Relaxed structures from a DFT study of interstitial H near the interface of HfO2/SiO2 on Si0.75Ge0.25(001) strained to Si

They can include metastable forms and reference structures, such as a clean host or a free molecule. Learned potentials proposed many of the starting structures, and made any amorphous part.

A periodic cell (Ge22H5Hf33O130Si100, charge -1), relaxed in r2SCAN:
290
Lattice="10.8885 0 0 0 10.8885 0 1.0626 -0.3853 38.1647" pbc="T T T"
O 8.293 8.12 0.13
Si 4.021 3.812 0.209
Si 2.053 7.179 0.241
Si 9.445 9.271 0.228
Si 1.629 1.72 0.325
Si 7.188 6.966 0.426
Si 4.128 9.439 0.354
Si 7.485 1.803 0.526
Si 9.158 3.541 0.524
H 1.581 4.76 0.527
Si 2.758 5.35 1.436
Si 0.257 8.161 1.491
Ge 2.828 0.05 1.616
Si 5.673 2.796 1.643
Si 8.476 0.028 1.662
Ge 8.314 5.375 1.746
Ge 5.536 8.088 1.689
Ge 0.11 2.74 1.783
Si 4.303 1.381 2.986
Si 9.842 6.77 2.958
Si 1.53 9.489 3.011
Ge 6.996 9.552 2.984
Ge 1.569 4.134 3.124
Si 4.222 6.633 3.061
Si 9.784 1.261 3.169
Si 6.929 4.087 3.168
Si 5.616 0.007 4.391
Si 8.365 2.689 4.434
Si 2.936 8.129 4.363
Ge 8.418 8.126 4.358
Ge 2.962 2.699 4.461
Si 0.196 5.479 4.477
Si 5.64 5.468 4.525
Si 0.264 10.818 4.492
Si 6.99 1.34 5.761
Si 4.297 4.09 5.834
Si 9.728 4.074 5.812
Si 1.575 6.83 5.776
Si 7.049 6.798 5.838
Si 4.275 9.508 5.772
Si 9.748 9.491 5.792
Si 1.593 1.324 5.852
Si 2.972 -0.004 7.197
Ge 8.365 -0.021 7.152
Si 0.216 2.712 7.184
Ge 5.638 2.688 7.174
Si 8.408 5.449 7.201
Ge 2.915 5.461 7.185
Ge 11.079 8.123 7.191
Si 5.665 8.173 7.173
Si 9.743 1.347 8.546
Si 4.302 1.342 8.604
Si 1.554 4.083 8.571
Ge 7.01 4.094 8.574
Si 4.326 6.8 8.563
Si 9.732 6.774 8.62
Ge 1.574 9.534 8.575
Si 7.013 9.513 8.575
Si 11.044 -0.02 9.933
Si 2.959 2.769 9.919
Si 5.699 0.005 9.953
Ge 8.371 2.676 9.976
Si 5.635 5.446 9.966
Si 11.106 5.427 9.971
Ge 2.972 8.146 9.982
Si 8.367 8.163 9.959
Si 1.562 1.375 11.153
Si 9.713 4.092 11.306
Si 6.99 6.809 11.305
Si 4.378 9.542 11.308
Si 7.009 1.32 11.418
Si 4.313 4.092 11.379
Si 1.572 6.781 11.353
Si 9.7 9.523 11.372
Ge 2.965 0.085 12.531
Ge 11.068 2.64 12.568
Si 2.983 5.509 12.731
Ge 8.341 5.455 12.709
Si 11.103 8.16 12.701
Si 8.344 -0.044 12.821
Si 5.667 2.71 12.781
Ge 5.687 8.171 12.766
Ge 1.569 4.051 13.914
Si 1.649 9.577 13.901
Si 4.294 1.311 14.099
Si 9.775 1.302 14.088
Si 9.748 6.829 14.096
Si 6.989 4.085 14.178
Si 4.242 6.894 14.206
Ge 7.037 9.504 14.369
Si 0.551 0.161 15.323
Si 2.647 2.48 15.253
Si 8.717 2.956 15.337
Si 10.922 5.194 15.253
Si 3.262 8.75 15.377
Si 5.058 10.397 15.425
Si 5.846 5.744 15.461
Si 8.254 7.815 15.638
O 1.579 1.354 15.781
O 9.821 4.085 15.834
O 7.071 6.726 15.924
H 0.799 5.806 16.361
O 3.079 3.285 16.601
O 8.174 2.186 16.68
O 11.188 10.23 16.734
H 5.294 -0.063 16.835
O 5.108 5.397 16.881
O 2.479 8.632 16.856
O 8.904 8.067 17.137
Si 1.277 9.347 17.7
Si 2.6 3.368 18.138
O 6.482 3.556 18.075
Si 7.861 2.713 18.172
O 10.03 5.897 18.179
O 1.074 3.96 18.254
Si 5.312 4.651 18.287
Si 9.788 7.488 18.371
O 11.222 8.235 18.408
O 9.231 3.453 18.68
O 2.692 1.892 18.769
O 3.829 4.211 18.816
Si 10.507 4.477 18.819
O 1.957 10.251 18.863
O 7.444 1.497 19.129
O 5.94 5.587 19.455
Si 2.062 0.747 19.698
O 8.999 7.733 19.8
O 0.56 1.276 20.055
O 6.661 10.072 20.148
Si 7.526 0.548 20.417
O 10.733 4.731 20.392
O 9.12 0.258 20.61
Si 6.381 5.196 20.965
O 2.917 0.565 21.053
Si 10.383 1.037 21.22
O 7.825 4.54 21.24
Si 9.192 7.995 21.39
Hf 5.992 8.803 21.477
O 5.278 4.164 21.597
O 6.378 6.668 21.672
O 10.36 8.961 21.749
O 7.066 1.218 21.805
O 3.243 5.763 21.82
Hf 9.711 4.469 21.99
O 4.136 8.237 22.03
O 10.023 2.422 22.064
O 9.32 6.586 22.246
O 7.853 8.576 22.219
O 2.844 3.146 22.326
Si 3.88 4.371 22.348
O 1.539 7.701 22.311
O 11.037 0.287 22.502
Si 3.004 7.192 22.525
O 5.382 10.285 22.735
Hf 3.14 1.039 22.957
O 11.285 4.823 23.306
Hf 0.684 9.241 23.287
Hf 7.578 6.645 23.493
O 2.575 9.956 23.455
Hf 6.569 0.859 23.693
O 4.898 1.971 23.739
O 1.579 1.822 23.895
O 3.831 4.609 24.006
O 6.462 5.017 23.97
Hf 10.425 1.546 24.122
O 8.852 4.873 24.113
O 8.399 1.991 24.162
O 3.341 7.217 24.2
O 5.872 7.628 24.191
Hf 1.837 3.836 24.333
Hf 4.43 9.203 24.285
O 11.454 7.835 24.819
Hf 10.422 6.04 24.894
O 8.725 7.466 24.943
O 10.621 10.606 24.89
O 6.21 10.159 25.048
Hf 5.032 5.933 25.134
O 3.706 0.351 25.204
Hf 7.493 3.617 25.167
O 10.989 3.085 25.415
O 1.373 5.49 25.625
O 6.573 1.682 25.703
Hf 4.534 2.211 25.878
O 2.709 3.019 26.054
O 5.579 4.023 26.078
Hf 2.149 7.328 26.168
O 3.706 8.786 26.186
O 6.694 6.282 26.469
O 3.753 6.036 26.656
O 8.588 9.784 26.676
O 9.781 6.007 26.766
Hf 6.804 -0.228 26.914
Hf 8.289 7.601 26.938
Hf 10.507 10.43 26.949
O 1.44 0.786 26.989
O 1.27 9.131 27.02
O 7.988 3.771 27.057
Hf 3.003 10.487 27.056
O 9.909 1.464 27.183
Hf 0.927 2.725 27.318
O 4.682 0.896 27.499
O 6.48 8.826 27.697
Hf 6.503 4.928 28.043
O 1.947 6.923 28.225
O 9.962 7.963 28.169
O 7.258 1.15 28.342
O 10.378 3.929 28.354
Hf 8.869 2.509 28.535
O 2.23 3.804 28.465
O 4.899 3.681 28.592
Hf 3.374 5.48 28.644
O 8.009 6.194 28.699
Hf 9.941 5.867 28.912
O 5.22 6.399 28.993
O 2.748 9.754 29.017
O 10.605 10.348 29.023
Hf 0.82 8.524 29.135
Hf 5.593 1.899 29.36
O 0.908 1.881 29.482
Hf 5.758 8.341 29.529
O 7.29 3.485 29.554
O 5.409 10.511 29.803
O 3.716 1.531 30.03
O 11.059 6.945 30.257
O 9.267 1.896 30.424
Hf 2.337 2.984 30.352
O 2.902 5.116 30.52
O 7.371 8.232 30.51
Hf 10.885 0.503 30.739
Hf 3.603 10.395 30.661
O 9.518 4.684 30.884
O 4.381 8.49 30.998
O 0.885 9.376 31.038
O 5.833 2.523 31.383
Hf 7.914 3.256 31.558
O 1.924 0.887 31.737
O 1.031 3.709 31.791
Si 10.553 4.521 32.108
Si 7.698 8.412 32.084
O 3.48 3.391 32.216
O 7.052 4.939 32.22
O 9.154 7.837 32.334
Hf 11.147 7.888 32.311
O 9.864 0.108 32.422
O 2.373 7.225 32.364
O 7.453 9.956 32.469
Hf 2.493 5.201 32.605
Si 4.812 2.614 32.663
O 7.785 1.706 32.768
O 11.212 5.831 32.77
O 3.184 9.856 32.801
O 6.478 7.598 32.885
O 4.242 1.121 33.001
Si 8.395 0.254 33.082
Si 2.724 0.491 33.127
O 4.702 5.959 33.077
Hf 4.04 7.969 33.065
O 9.732 3.597 33.199
Si 6.352 5.946 33.24
O 5.423 3.322 33.992
O 11.133 8.759 34.082
O 1.904 0.784 34.447
O 2.428 5.248 34.548
O 8.262 0.072 34.701
O 7.156 5.849 34.651
Si 9.958 3.441 34.874
O 3.355 7.701 34.888
O 11.489 2.887 35.19
O 8.761 2.512 35.393
O 3.462 2.55 35.44
O 9.614 4.925 35.396
O 9.211 7.479 35.382
Si 5.094 2.784 35.526
Si 2.414 6.525 35.545
Si 10.703 8.16 35.521
O 6.175 1.547 35.623
Si 1.937 1.961 35.586
Si 8.459 6.063 35.622
Si 7.788 1.241 35.72
O 11.775 6.99 35.816
O 5.44 3.771 36.766
O 10.772 9.207 36.782
O 1.854 1.265 37.04
O 2.908 6.029 36.979
O 7.856 5.967 37.118
O 8.107 0.795 37.223
H 10.678 3.574 37.348
H 5.915 9.686 37.382
O 4.046 8.052 37.912
O 4.063 2.152 38.146

A periodic cell (Ge22H5Hf33O130Si100, charge +1), relaxed in r2SCAN:
290
Lattice="10.8885 0 0 0 10.8885 0 1.0626 -0.3853 38.1647" pbc="T T T"
O 2.82 2.766 0.105
O 8.262 8.155 0.133
Si 4.066 3.812 0.225
Si 2.27 6.878 0.164
Si 9.394 9.314 0.197
Si 1.568 1.749 0.325
Si 4.045 9.413 0.303
Si 7.174 6.978 0.391
Si 7.484 1.811 0.474
Si 9.121 3.582 0.482
H 0.769 7.251 0.738
Ge 2.805 0.078 1.555
Si 5.669 2.751 1.626
Ge 5.562 8.179 1.63
Si 8.468 0.075 1.655
Si 3.12 5.436 1.707
Ge 8.262 5.391 1.735
Si 10.914 8.285 1.721
Ge 10.922 2.747 1.76
Si 4.269 1.381 2.964
Ge 1.501 4.202 3.012
Si 1.546 9.547 3.022
Ge 6.978 9.622 2.982
Si 6.892 4.087 3.149
Si 4.333 6.821 3.142
Si 9.702 6.767 3.059
Si 9.745 1.297 3.189
Si 5.581 0.045 4.398
Ge 2.903 2.746 4.377
Si 8.323 2.712 4.445
Si 2.896 8.186 4.413
Ge 8.33 8.184 4.409
Si 0.228 -0.038 4.499
Si 0.173 5.505 4.473
Si 5.632 5.466 4.537
Si 1.565 1.373 5.828
Si 6.952 1.368 5.774
Si 4.231 4.108 5.808
Si 9.705 4.088 5.809
Si 1.538 6.851 5.79
Si 9.715 9.524 5.806
Si 4.264 9.551 5.801
Si 6.998 6.825 5.869
Si 2.94 0.044 7.191
Ge 8.33 0.01 7.164
Ge 5.587 2.718 7.164
Si 11.071 2.73 7.187
Ge 2.882 5.479 7.19
Si 8.384 5.471 7.199
Ge 11.042 8.149 7.199
Si 5.622 8.195 7.204
Si 4.27 1.371 8.608
Si 9.71 1.372 8.555
Si 1.518 4.103 8.573
Ge 6.971 4.118 8.565
Si 4.284 6.819 8.578
Si 9.698 6.798 8.625
Si 6.985 9.536 8.587
Ge 1.544 9.569 8.567
Si 11.01 0.002 9.935
Si 2.925 2.792 9.923
Si 5.666 0.028 9.955
Ge 8.332 2.701 9.974
Si 11.071 5.446 9.973
Si 5.607 5.467 9.969
Ge 2.933 8.176 9.983
Si 8.336 8.183 9.967
Si 1.53 1.394 11.153
Si 9.677 4.112 11.309
Si 6.962 6.827 11.312
Si 4.35 9.561 11.309
Si 6.977 1.341 11.419
Si 4.285 4.111 11.38
Si 1.535 6.804 11.35
Si 9.671 9.541 11.376
Ge 2.935 0.105 12.528
Ge 11.033 2.655 12.566
Si 2.953 5.531 12.723
Ge 8.31 5.472 12.717
Si 11.071 8.178 12.704
Si 8.311 -0.028 12.82
Si 5.637 2.728 12.784
Ge 5.659 8.189 12.77
Ge 1.541 4.067 13.902
Si 1.625 9.591 13.893
Si 4.265 1.324 14.097
Si 9.748 1.312 14.084
Si 9.722 6.844 14.099
Si 6.962 4.096 14.182
Si 4.214 6.905 14.204
Ge 7.011 9.519 14.373
Si 2.62 2.498 15.249
Si 0.524 0.169 15.321
Si 8.691 2.961 15.339
Si 10.899 5.207 15.253
Si 3.235 8.76 15.371
Si 5.03 10.412 15.424
Si 5.815 5.751 15.467
Si 8.232 7.827 15.646
O 1.546 1.371 15.755
O 9.797 4.095 15.81
O 7.04 6.745 15.895
H 0.787 5.818 16.351
O 3.055 3.303 16.585
O 8.156 2.179 16.668
O 11.167 10.232 16.72
H 5.269 -0.042 16.83
O 2.447 8.629 16.832
O 5.089 5.403 16.881
O 8.881 8.065 17.135
Si 1.253 9.347 17.695
O 6.458 3.542 18.043
Si 2.581 3.369 18.132
Si 7.841 2.705 18.169
O 1.054 3.958 18.231
O 10.016 5.891 18.157
Si 5.298 4.643 18.286
Si 9.769 7.479 18.373
O 11.2 8.233 18.392
O 2.679 1.884 18.737
O 9.212 3.452 18.656
O 3.812 4.208 18.805
Si 10.49 4.473 18.811
O 1.95 10.249 18.84
O 7.428 1.489 19.123
O 5.942 5.569 19.448
Si 2.061 0.743 19.683
O 8.984 7.715 19.798
O 0.561 1.269 20.044
O 6.663 10.053 20.134
Si 7.525 0.529 20.406
O 10.723 4.723 20.378
O 9.123 0.243 20.579
O 2.926 0.553 21.028
Si 6.385 5.175 20.96
Si 10.382 1.017 21.205
O 7.83 4.517 21.226
Si 9.191 7.974 21.39
Hf 5.997 8.783 21.466
O 5.284 4.138 21.585
O 6.383 6.645 21.667
O 10.366 8.936 21.733
O 7.076 1.192 21.801
O 3.25 5.738 21.812
Hf 9.711 4.446 21.985
O 4.147 8.211 22.04
O 10.023 2.4 22.052
O 9.321 6.564 22.243
O 7.853 8.558 22.218
O 2.851 3.121 22.315
Si 3.888 4.345 22.339
O 1.547 7.677 22.3
O 11.034 0.261 22.485
Si 3.01 7.164 22.52
O 5.385 10.261 22.728
Hf 3.149 1.013 22.938
O 11.291 4.796 23.295
Hf 0.691 9.215 23.272
O 2.581 9.936 23.442
Hf 7.579 6.618 23.489
Hf 6.577 0.828 23.687
O 4.902 1.939 23.737
O 1.588 1.792 23.881
O 3.839 4.579 23.998
O 6.469 4.985 23.969
Hf 10.432 1.518 24.104
O 8.858 4.843 24.104
O 8.406 1.962 24.159
O 3.342 7.185 24.197
O 5.877 7.593 24.196
Hf 1.845 3.807 24.316
Hf 4.435 9.171 24.274
O 11.461 7.808 24.809
Hf 10.431 6.011 24.88
O 8.732 7.433 24.939
O 10.636 10.582 24.884
O 6.22 10.123 25.041
Hf 5.037 5.9 25.129
O 3.716 0.314 25.209
Hf 7.504 3.585 25.162
O 10.997 3.053 25.404
O 1.379 5.458 25.616
O 6.58 1.647 25.699
Hf 4.542 2.178 25.869
O 2.715 2.989 26.044
O 5.588 3.99 26.083
Hf 2.152 7.296 26.154
O 3.714 8.749 26.18
O 6.703 6.246 26.471
O 3.758 6.002 26.654
O 8.606 9.747 26.672
O 9.79 5.97 26.758
Hf 6.822 -0.268 26.901
Hf 8.3 7.562 26.928
Hf 10.524 10.398 26.934
O 1.456 0.754 27
O 1.279 9.096 27.019
Hf 3.022 10.452 27.049
O 7.997 3.729 27.058
O 9.927 1.431 27.182
Hf 0.937 2.693 27.292
O 4.691 0.869 27.505
O 6.501 8.787 27.7
Hf 6.511 4.889 28.035
O 1.935 6.872 28.219
O 9.974 7.917 28.172
O 7.27 1.106 28.34
O 10.392 3.888 28.354
Hf 8.879 2.47 28.524
O 2.242 3.759 28.464
O 4.904 3.64 28.602
Hf 3.378 5.445 28.623
O 8.023 6.143 28.699
Hf 9.956 5.831 28.892
O 5.223 6.361 28.993
O 2.767 9.691 29.014
O 10.619 10.308 29.025
Hf 0.832 8.487 29.124
Hf 5.602 1.855 29.343
O 0.924 1.836 29.503
Hf 5.784 8.295 29.526
O 7.295 3.437 29.553
O 5.413 10.447 29.799
O 3.736 1.475 30.05
Hf 2.361 2.934 30.336
O 11.06 6.916 30.273
O 9.273 1.848 30.428
O 2.908 5.087 30.516
O 7.399 8.179 30.516
Hf 10.898 0.462 30.732
Hf 3.611 10.333 30.654
O 9.53 4.633 30.888
O 4.412 8.434 31.025
O 0.921 9.336 31.039
O 5.856 2.472 31.393
Hf 7.928 3.208 31.535
O 1.951 0.83 31.755
O 1.057 3.666 31.788
Si 10.575 4.474 32.098
Si 7.715 8.39 32.083
O 3.505 3.357 32.214
O 7.085 4.898 32.228
Hf 11.164 7.841 32.281
O 9.886 0.059 32.438
O 2.399 7.188 32.391
O 9.175 7.842 32.386
O 7.453 9.936 32.456
Hf 2.507 5.16 32.562
Si 4.833 2.579 32.662
O 7.814 1.686 32.799
O 11.229 5.787 32.763
O 3.232 9.813 32.84
O 6.502 7.569 32.895
Si 8.41 0.22 33.069
Si 2.758 0.447 33.134
O 4.264 1.104 33.06
O 4.735 5.914 33.085
Hf 4.074 7.924 33.062
O 9.768 3.554 33.209
Si 6.383 5.916 33.228
O 5.435 3.302 34.004
O 11.263 8.63 34.117
O 1.934 0.742 34.461
O 2.41 5.165 34.533
O 7.204 5.831 34.645
O 8.261 0.025 34.699
Si 9.981 3.395 34.86
O 3.445 7.588 34.948
O 11.505 2.849 35.217
O 8.792 2.47 35.418
O 9.644 4.869 35.426
O 9.316 7.415 35.437
O 3.483 2.517 35.501
Si 5.11 2.765 35.519
Si 2.483 6.414 35.534
Si 10.816 8.075 35.548
Si 1.953 1.926 35.572
Si 8.504 6.023 35.605
Si 7.801 1.206 35.694
O 6.188 1.533 35.66
O 1.015 6.948 35.994
O 5.452 3.744 36.794
O 10.837 9.178 36.79
O 3.036 5.762 36.948
O 1.846 1.241 37.044
O 7.864 5.954 37.107
O 8.11 0.746 37.212
H 5.733 9.565 37.233
H 10.702 3.64 37.341
O 3.934 7.944 38.027

A periodic cell (Ge22H5Hf33O130Si100, charge -1), relaxed in r2SCAN:
290
Lattice="10.8885 0 0 0 10.8885 0 1.0626 -0.3853 38.1647" pbc="T T T"
O 2.804 2.748 0.082
O 8.263 8.145 0.155
Si 1.556 1.733 0.345
Si 4.001 3.852 0.263
H 0.486 5.763 0.27
Si 1.671 6.763 0.277
Si 3.783 9.229 0.254
Si 9.475 9.234 0.284
Si 7.168 6.976 0.41
Si 7.461 1.795 0.517
Si 9.089 3.57 0.513
Ge 2.763 0.027 1.562
Si 5.624 2.753 1.637
Si 0.207 8.128 1.62
Ge 5.459 8.139 1.565
Si 8.458 0.032 1.656
Si 2.98 5.48 1.669
Ge 10.903 2.739 1.773
Ge 8.258 5.393 1.763
Ge 6.913 9.578 2.932
Si 4.229 1.352 2.953
Ge 1.501 4.178 3.027
Si 9.735 6.799 3.018
Si 1.439 9.548 3.03
Si 4.263 6.78 3.11
Si 9.706 1.285 3.192
Si 6.86 4.088 3.151
Si 5.55 0.016 4.377
Ge 2.864 2.706 4.385
Si 8.291 2.711 4.443
Ge 8.296 8.148 4.364
Si 2.853 8.197 4.378
Si 0.192 -0.03 4.519
Si 0.137 5.487 4.455
Si 5.583 5.467 4.527
Si 6.917 1.35 5.755
Si 4.197 4.089 5.794
Si 9.677 4.086 5.806
Si 1.511 6.841 5.762
Si 4.225 9.532 5.786
Si 9.659 9.51 5.78
Si 1.526 1.364 5.851
Si 6.965 6.819 5.854
Si 2.91 0.027 7.189
Ge 8.294 -0.004 7.154
Ge 5.556 2.703 7.15
Si 11.041 2.734 7.194
Ge 2.849 5.472 7.173
Si 8.35 5.465 7.189
Ge 11.003 8.136 7.169
Si 5.592 8.186 7.193
Si 9.679 1.36 8.544
Si 4.241 1.361 8.602
Si 1.491 4.105 8.573
Ge 6.942 4.106 8.551
Si 4.255 6.808 8.565
Si 9.67 6.792 8.613
Ge 1.507 9.55 8.553
Si 6.952 9.529 8.581
Si 10.984 -0.008 9.924
Si 2.899 2.787 9.917
Si 5.639 0.022 9.954
Ge 8.305 2.693 9.965
Si 11.044 5.447 9.971
Si 5.58 5.458 9.958
Ge 2.903 8.164 9.972
Si 8.31 8.178 9.959
Si 1.504 1.385 11.145
Si 9.653 4.104 11.3
Si 6.935 6.819 11.3
Si 4.319 9.552 11.301
Si 6.953 1.336 11.415
Si 4.261 4.105 11.374
Si 1.511 6.801 11.352
Si 9.647 9.536 11.37
Ge 2.908 0.098 12.524
Ge 11.013 2.651 12.56
Si 2.932 5.526 12.721
Ge 8.286 5.467 12.707
Si 11.049 8.178 12.703
Si 8.293 -0.029 12.817
Si 5.615 2.725 12.78
Ge 5.635 8.183 12.762
Ge 1.522 4.06 13.903
Si 1.601 9.59 13.901
Si 4.244 1.319 14.089
Si 9.73 1.31 14.085
Si 9.7 6.839 14.091
Si 6.942 4.093 14.18
Si 4.196 6.899 14.203
Ge 6.993 9.514 14.365
Si 2.606 2.494 15.246
Si 10.878 5.205 15.244
Si 0.51 0.175 15.326
Si 8.676 2.963 15.334
Si 3.221 8.759 15.367
Si 5.013 10.408 15.416
Si 5.805 5.752 15.463
Si 8.216 7.824 15.64
O 1.531 1.376 15.777
O 9.777 4.097 15.824
O 7.026 6.743 15.917
H 0.76 5.818 16.348
O 3.06 3.295 16.589
O 8.15 2.186 16.679
O 11.158 10.247 16.74
H 5.244 -0.048 16.826
O 2.444 8.64 16.846
O 5.085 5.401 16.889
O 8.874 8.062 17.137
Si 1.25 9.357 17.699
Si 2.589 3.368 18.131
O 6.468 3.555 18.076
Si 7.849 2.714 18.175
O 1.062 3.959 18.24
O 10.017 5.897 18.178
Si 5.301 4.653 18.293
Si 9.767 7.487 18.37
O 11.197 8.242 18.401
O 9.223 3.452 18.671
O 2.686 1.888 18.752
O 3.817 4.208 18.815
Si 10.499 4.477 18.815
O 1.944 10.252 18.86
O 7.439 1.498 19.135
O 5.938 5.586 19.458
Si 2.067 0.747 19.695
O 8.988 7.732 19.803
O 0.572 1.282 20.065
O 6.676 10.065 20.15
Si 7.538 0.543 20.418
O 10.739 4.724 20.385
O 9.135 0.256 20.597
O 2.934 0.562 21.043
Si 6.404 5.192 20.962
Si 10.392 1.032 21.224
O 7.848 4.532 21.225
Si 9.209 7.99 21.391
Hf 6.016 8.796 21.483
O 5.305 4.155 21.594
O 6.41 6.662 21.671
O 10.389 8.945 21.736
O 7.089 1.207 21.812
O 3.269 5.753 21.816
Hf 9.73 4.459 21.992
O 4.161 8.226 22.021
O 10.038 2.415 22.068
O 9.34 6.578 22.242
O 7.878 8.575 22.23
O 2.876 3.134 22.324
Si 3.908 4.362 22.346
O 1.565 7.689 22.309
O 11.038 0.271 22.503
Si 3.031 7.182 22.522
O 5.398 10.28 22.739
Hf 3.174 1.025 22.951
O 11.313 4.808 23.3
Hf 0.708 9.228 23.284
O 2.599 9.947 23.449
Hf 7.607 6.639 23.498
Hf 6.597 0.844 23.701
O 4.927 1.959 23.747
O 1.608 1.802 23.882
O 3.859 4.603 24.001
O 6.494 5.006 23.961
Hf 10.454 1.529 24.129
O 8.882 4.862 24.111
O 8.428 1.975 24.166
O 3.37 7.209 24.196
O 5.9 7.619 24.19
Hf 1.867 3.819 24.325
Hf 4.454 9.194 24.29
O 11.487 7.822 24.817
Hf 10.457 6.026 24.891
O 8.763 7.454 24.943
O 10.66 10.589 24.897
Hf 5.065 5.919 25.129
O 6.245 10.141 25.05
O 3.742 0.328 25.207
Hf 7.524 3.603 25.165
O 11.026 3.069 25.413
O 1.409 5.474 25.617
O 6.606 1.665 25.707
Hf 4.569 2.191 25.886
O 2.743 3.001 26.044
O 5.612 4.007 26.07
Hf 2.18 7.312 26.168
O 3.741 8.766 26.19
O 6.738 6.258 26.459
O 3.788 6.022 26.648
O 8.627 9.769 26.682
O 9.825 5.993 26.765
Hf 6.837 -0.249 26.919
Hf 8.331 7.582 26.939
O 1.483 0.767 26.993
O 1.307 9.111 27.026
Hf 10.546 10.409 26.957
O 8.03 3.748 27.052
Hf 3.042 10.464 27.065
O 9.954 1.446 27.185
Hf 0.969 2.705 27.315
O 4.725 0.868 27.501
O 6.526 8.797 27.694
Hf 6.548 4.906 28.038
O 1.981 6.898 28.224
O 10.003 7.945 28.175
O 7.305 1.132 28.34
O 10.424 3.911 28.351
Hf 8.915 2.49 28.537
O 2.281 3.777 28.459
O 4.948 3.648 28.581
Hf 3.415 5.46 28.632
O 8.052 6.173 28.694
Hf 9.987 5.85 28.916
O 5.266 6.372 28.984
O 2.787 9.731 29.024
O 10.65 10.33 29.033
Hf 0.86 8.504 29.148
Hf 5.646 1.881 29.366
O 0.957 1.858 29.487
Hf 5.825 8.307 29.533
O 7.336 3.466 29.553
O 5.468 10.48 29.794
O 3.773 1.503 30.033
Hf 2.393 2.958 30.347
O 11.103 6.926 30.266
O 9.315 1.874 30.426
O 2.959 5.091 30.506
O 7.446 8.196 30.509
Hf 3.665 10.364 30.659
Hf 10.938 0.484 30.75
O 9.568 4.669 30.874
O 4.442 8.46 30.987
O 0.927 9.358 31.052
O 5.882 2.519 31.394
Hf 7.966 3.238 31.557
O 1.984 0.862 31.741
O 1.079 3.693 31.774
Si 10.602 4.502 32.099
Si 7.763 8.409 32.081
O 3.527 3.373 32.21
O 7.128 4.929 32.22
Hf 11.217 7.872 32.342
O 9.921 0.101 32.444
O 2.438 7.211 32.367
O 9.223 7.862 32.372
O 7.503 9.959 32.432
Hf 2.537 5.186 32.583
Si 4.86 2.61 32.676
O 7.832 1.697 32.775
O 11.259 5.809 32.768
O 3.264 9.837 32.798
O 6.546 7.597 32.884
O 4.3 1.115 33.02
Si 8.439 0.242 33.08
Si 2.791 0.468 33.129
O 4.785 5.941 33.053
Hf 4.116 7.941 33.069
O 9.78 3.57 33.184
Si 6.43 5.943 33.234
O 5.451 3.328 34.014
O 11.292 8.666 34.144
O 1.962 0.747 34.447
O 2.502 5.211 34.51
O 7.257 5.861 34.634
O 8.273 0.04 34.694
Si 10.004 3.396 34.859
O 3.504 7.635 34.9
O 11.531 2.849 35.174
O 8.805 2.47 35.379
O 9.677 4.874 35.396
O 9.385 7.41 35.428
O 3.5 2.514 35.467
Si 5.124 2.78 35.545
O 6.202 1.539 35.62
Si 1.973 1.927 35.581
Si 8.552 6.037 35.622
Si 2.61 6.427 35.583
Si 10.882 8.077 35.597
Si 7.81 1.216 35.709
O 1.105 6.952 35.948
O 5.463 3.729 36.818
O 10.881 9.141 36.847
O 3.22 5.807 36.913
O 1.846 1.241 37.035
O 7.908 5.946 37.102
O 8.109 0.769 37.216
H 5.459 9.375 37.165
H 10.625 3.585 37.339
O 3.615 7.852 38.116
